Relaxed crystal structures

Mn(AsF6)F2 (Imm2), relaxed in r2SCAN+U+rVV10:
{"group": "Imm2", "cell": {"a": 6.907, "b": 6.344, "c": 5.508}, "sites": [["Mn", "2a", 0, 0, 0], ["As", "2b", 0, 0.5, 0.265], ["F", "4c", 0.3278, 0, -0.0037], ["F", "4c", 0.3196, 0, 0.5571], ["F", "4d", 0, 0.214, 0.27], ["F", "4d", 0, 0.202, 0.7865]]}

BiMnF8 (Imm2), relaxed in r2SCAN+U+rVV10:
{"group": "Imm2", "cell": {"a": 7.128, "b": 6.814, "c": 5.541}, "sites": [["Mn", "2a", 0, 0, 0], ["Bi", "2b", 0, 0.5, 0.2389], ["F", "4c", 0.3059, 0, 0.0056], ["F", "4c", 0.2902, 0, 0.5103], ["F", "4d", 0, 0.1937, 0.2594], ["F", "4d", 0, 0.1944, 0.7914]]}

MnSbF8 (C2), relaxed in r2SCAN+U+rVV10:
{"group": "C2", "cell": {"a": 10.014, "b": 5.466, "c": 6.62, "beta": 135.59}, "sites": [["Mn", "2a", 0, 0, 0], ["Sb", "2b", 0, 0.2566, 0.5], ["F", "4c", 0.3147, 0.0097, 0.2856], ["F", "4c", 0.3048, 0.5298, 0.2646], ["F", "4c", 0.9759, 0.2641, 0.769], ["F", "4c", 0.9603, 0.786, 0.7649]]}

MnSbF8 (C2), relaxed in r2SCANh:
{"group": "C2", "cell": {"a": 10.024, "b": 5.594, "c": 6.633, "beta": 135.1}, "sites": [["Mn", "2a", 0, 0, 0], ["Sb", "2b", 0, 0.254, 0.5], ["F", "4c", 0.3166, -0.0002, 0.2938], ["F", "4c", 0.3071, 0.533, 0.2745], ["F", "4c", 0.982, 0.2574, 0.775], ["F", "4c", 0.9681, 0.792, 0.7743]]}

MnSbF8 (Pbam), relaxed in r2SCAN+U+rVV10:
{"group": "Pbam", "cell": {"a": 9.445, "b": 4.701, "c": 5.759}, "sites": [["Mn", "2a", 0, 0, 0], ["Sb", "2d", 0, 0.5, 0.5], ["F", "4g", 0.1513, 0.217, 0], ["F", "4h", 0.8382, 0.7213, 0.5], ["F", "8i", 0.0798, 0.7446, 0.2654]]}

MnSbF8 (Cmcm), relaxed in r2SCAN+U+rVV10:
{"group": "Cmcm", "cell": {"a": 7.616, "b": 12.584, "c": 5.84}, "sites": [["Mn", "4a", 0, 0, 0], ["Sb", "4c", 0, 0.2804, 0.25], ["F", "8g", 0.1588, 0.9941, 0.25], ["F", "8f", 0, 0.1614, 0.0287], ["F", "8f", 0, 0.3796, 0.0133], ["F", "8g", 0.2439, 0.2665, 0.25]]}
